Relaxed surfaces of SrSn2Ir (Cmcm)

Miller indices refer to the conventional cell with roughly a = 4.4 Å, b = 11.3 Å, c = 7.5 Å. A slab's termination, or an adsorbate's site, needn't be the most stable one. Unless it was free, the lattice is the bulk crystal's, which may come from another functional.

A (010) slab (4 Ir, 8 Sn and 4 Sr atoms), relaxed in RPBE:
16
Lattice="4.4294 0 0 0 7.8259 0 0 0 25.8089" pbc="T T F"
Sr 0 5.869 7.954
Sn 2.215 0.421 8.822
Sn 2.215 3.492 8.822
Ir 0 1.956 9.605
Ir 2.215 5.869 10.457
Sn 0 4.295 11.084
Sn 0 7.443 11.084
Sr 2.215 1.956 12.185
Sr 2.215 5.869 13.624
Sn 0 0.382 14.725
Sn 0 3.531 14.725
Ir 2.215 1.956 15.352
Ir 0 5.869 16.204
Sn 2.215 4.334 16.987
Sn 2.215 7.404 16.987
Sr 0 1.956 17.854

A (010) slab with C added as an adsorbate (1 C, 8 Ir, 16 Sn and 8 Sr atoms), relaxed in RPBE with the first 16 atoms held:
33
Lattice="-8.8589 0 0 -4.4294 -7.8259 0 0 0 25.8089" pbc="T T F"
Sr -8.859 -1.956 6.704
Sr -4.429 -1.956 6.704
Sn -11.074 -7.404 7.572
Sn -6.644 -7.404 7.572
Sn -11.074 -4.334 7.572
Sn -6.644 -4.334 7.572
Ir -8.859 -5.869 8.355
Ir -4.429 -5.869 8.355
Ir -6.644 -1.956 9.207
Ir -2.215 -1.956 9.207
Sn -8.859 -3.531 9.834
Sn -4.429 -3.531 9.834
Sn -8.859 -0.382 9.834
Sn -4.429 -0.382 9.834
Sr -11.074 -5.869 10.935
Sr -6.644 -5.869 10.935
Sr -6.587 -1.931 12.405
Sr -2.272 -1.931 12.405
Sn -4.429 -7.393 13.4
Sn -8.859 -4.275 13.415
Sn -4.429 -4.302 13.427
Sn -8.859 -7.41 13.603
Ir -11.068 -5.854 14.137
Ir -6.65 -5.854 14.137
Ir -8.859 -1.929 14.901
Ir -4.429 -2.047 15.241
Sn -6.744 -3.481 15.722
Sn -2.115 -3.481 15.722
Sn -6.835 -0.252 15.822
Sn -2.024 -0.252 15.822
C -4.429 -0.575 16.352
Sr -4.429 -5.559 16.687
Sr -8.859 -5.837 16.793

A (010) slab with C added as an adsorbate (1 C, 8 Ir, 16 Sn and 8 Sr atoms), relaxed in RPBE with the first 16 atoms held:
33
Lattice="-8.8589 0 0 -4.4294 -7.8259 0 0 0 25.8089" pbc="T T F"
Sr -8.859 -1.956 6.704
Sr -4.429 -1.956 6.704
Sn -11.074 -7.404 7.572
Sn -6.644 -7.404 7.572
Sn -11.074 -4.334 7.572
Sn -6.644 -4.334 7.572
Ir -8.859 -5.869 8.355
Ir -4.429 -5.869 8.355
Ir -6.644 -1.956 9.207
Ir -2.215 -1.956 9.207
Sn -8.859 -3.531 9.834
Sn -4.429 -3.531 9.834
Sn -8.859 -0.382 9.834
Sn -4.429 -0.382 9.834
Sr -11.074 -5.869 10.935
Sr -6.644 -5.869 10.935
Sr -6.667 -1.956 12.284
Sr -2.152 -1.956 12.543
Sn -8.925 -7.375 13.369
Sn -4.496 -4.364 13.369
Sn -4.372 -7.42 13.571
Sn -8.802 -4.319 13.571
Ir -6.645 -5.971 14.168
Ir -11.075 -5.768 14.168
Ir -4.618 -1.956 14.784
Ir -8.383 -1.956 15.117
C -1.243 -1.956 15.794
Sn -6.395 -3.672 15.876
Sn -2.797 -3.634 15.92
Sn -2.797 -0.279 15.92
Sn -6.395 -0.241 15.876
Sr -4.6 -6.376 16.788
Sr -9.029 -5.362 16.788

A (010) slab with CH3 added as an adsorbate (1 C, 3 H, 8 Ir, 16 Sn and 8 Sr atoms), relaxed in RPBE with the first 16 atoms held:
36
Lattice="-8.8589 0 0 -4.4294 -7.8259 0 0 0 25.8089" pbc="T T F"
Sr -8.859 -1.956 6.704
Sr -4.429 -1.956 6.704
Sn -11.074 -7.404 7.572
Sn -6.644 -7.404 7.572
Sn -11.074 -4.334 7.572
Sn -6.644 -4.334 7.572
Ir -8.859 -5.869 8.355
Ir -4.429 -5.869 8.355
Ir -6.644 -1.956 9.207
Ir -2.215 -1.956 9.207
Sn -8.859 -3.531 9.834
Sn -4.429 -3.531 9.834
Sn -8.859 -0.382 9.834
Sn -4.429 -0.382 9.834
Sr -11.074 -5.869 10.935
Sr -6.644 -5.869 10.935
Sr -6.643 -1.968 12.359
Sr -2.213 -1.945 12.359
Sn -8.853 -7.433 13.496
Sn -4.432 -7.433 13.498
Sn -8.853 -4.306 13.496
Sn -4.432 -4.306 13.498
Ir -11.072 -5.869 14.089
Ir -6.643 -5.869 14.115
Ir -8.856 -1.957 14.945
Ir -4.427 -1.956 14.945
Sn -2.212 -3.44 15.633
Sn -6.642 -0.473 15.633
Sn -6.64 -3.561 15.737
Sn -2.211 -0.352 15.737
Sr -9.098 -5.869 16.843
Sr -4.173 -5.869 16.85
C -10.998 -5.869 18.796
H -10.448 -6.759 19.175
H -10.448 -4.98 19.175
H -11.915 -5.869 19.426

A (010) slab with CH3 added as an adsorbate (1 C, 3 H, 8 Ir, 16 Sn and 8 Sr atoms), relaxed in RPBE with the first 16 atoms held:
36
Lattice="-8.8589 0 0 -4.4294 -7.8259 0 0 0 25.8089" pbc="T T F"
Sr -8.859 -1.956 6.704
Sr -4.429 -1.956 6.704
Sn -11.074 -7.404 7.572
Sn -6.644 -7.404 7.572
Sn -11.074 -4.334 7.572
Sn -6.644 -4.334 7.572
Ir -8.859 -5.869 8.355
Ir -4.429 -5.869 8.355
Ir -6.644 -1.956 9.207
Ir -2.215 -1.956 9.207
Sn -8.859 -3.531 9.834
Sn -4.429 -3.531 9.834
Sn -8.859 -0.382 9.834
Sn -4.429 -0.382 9.834
Sr -11.074 -5.869 10.935
Sr -6.644 -5.869 10.935
Sr -6.644 -1.963 12.371
Sr -2.214 -1.972 12.367
Sn -8.877 -7.45 13.483
Sn -4.41 -7.45 13.483
Sn -8.854 -4.299 13.477
Sn -4.434 -4.3 13.476
Ir -11.073 -5.88 14.138
Ir -6.644 -5.902 14.146
Ir -8.868 -1.956 14.987
Ir -4.419 -1.957 14.986
Sn -6.644 -3.473 15.709
Sn -2.214 -3.505 15.744
Sn -2.214 -0.419 15.662
Sn -6.644 -0.409 15.778
Sr -8.835 -5.878 16.614
Sr -4.45 -5.877 16.613
C -6.653 -7.528 18.027
H -6.633 -6.474 18.38
H -3.118 -0.181 18.458
H -1.357 -0.218 18.468

A (010) slab with CH3 added as an adsorbate (1 C, 3 H, 8 Ir, 16 Sn and 8 Sr atoms), relaxed in RPBE with the first 16 atoms held:
36
Lattice="-8.8589 0 0 -4.4294 -7.8259 0 0 0 25.8089" pbc="T T F"
Sr -8.859 -1.956 6.704
Sr -4.429 -1.956 6.704
Sn -11.074 -7.404 7.572
Sn -6.644 -7.404 7.572
Sn -11.074 -4.334 7.572
Sn -6.644 -4.334 7.572
Ir -8.859 -5.869 8.355
Ir -4.429 -5.869 8.355
Ir -6.644 -1.956 9.207
Ir -2.215 -1.956 9.207
Sn -8.859 -3.531 9.834
Sn -4.429 -3.531 9.834
Sn -8.859 -0.382 9.834
Sn -4.429 -0.382 9.834
Sr -11.074 -5.869 10.935
Sr -6.644 -5.869 10.935
Sr -6.644 -1.954 12.368
Sr -2.215 -1.964 12.369
Sn -8.874 -7.444 13.486
Sn -4.415 -7.444 13.486
Sn -8.85 -4.294 13.467
Sn -4.438 -4.294 13.467
Ir -11.074 -5.871 14.133
Ir -6.644 -5.898 14.155
Ir -8.868 -1.951 14.984
Ir -4.42 -1.951 14.984
Sn -6.644 -3.462 15.706
Sn -2.215 -3.5 15.732
Sn -2.215 -0.42 15.687
Sn -6.644 -0.398 15.774
Sr -8.839 -5.848 16.603
Sr -4.449 -5.848 16.603
C -6.644 -7.738 18.064
H -2.215 -0.953 18.415
H -7.529 -7.261 18.528
H -5.759 -7.261 18.528

A (010) slab (8 Ir, 16 Sn and 8 Sr atoms), relaxed in RPBE with the first 16 atoms held:
32
Lattice="-8.8589 0 0 -4.4294 -7.8259 0 0 0 25.8089" pbc="T T F"
Sr -8.859 -1.956 6.704
Sr -4.429 -1.956 6.704
Sn -11.074 -7.404 7.572
Sn -6.644 -7.404 7.572
Sn -11.074 -4.334 7.572
Sn -6.644 -4.334 7.572
Ir -8.859 -5.869 8.355
Ir -4.429 -5.869 8.355
Ir -6.644 -1.956 9.207
Ir -2.215 -1.956 9.207
Sn -8.859 -3.531 9.834
Sn -4.429 -3.531 9.834
Sn -8.859 -0.382 9.834
Sn -4.429 -0.382 9.834
Sr -11.074 -5.869 10.935
Sr -6.644 -5.869 10.935
Sr -6.645 -1.957 12.368
Sr -2.215 -1.956 12.368
Sn -8.859 -7.445 13.465
Sn -4.43 -7.445 13.465
Sn -8.859 -4.294 13.465
Sn -4.43 -4.294 13.465
Ir -11.074 -5.869 14.085
Ir -6.645 -5.869 14.086
Ir -8.859 -1.956 14.947
Ir -4.43 -1.956 14.947
Sn -6.645 -3.494 15.711
Sn -2.215 -3.494 15.711
Sn -6.645 -0.419 15.711
Sn -2.215 -0.419 15.711
Sr -8.86 -5.869 16.579
Sr -4.429 -5.869 16.579
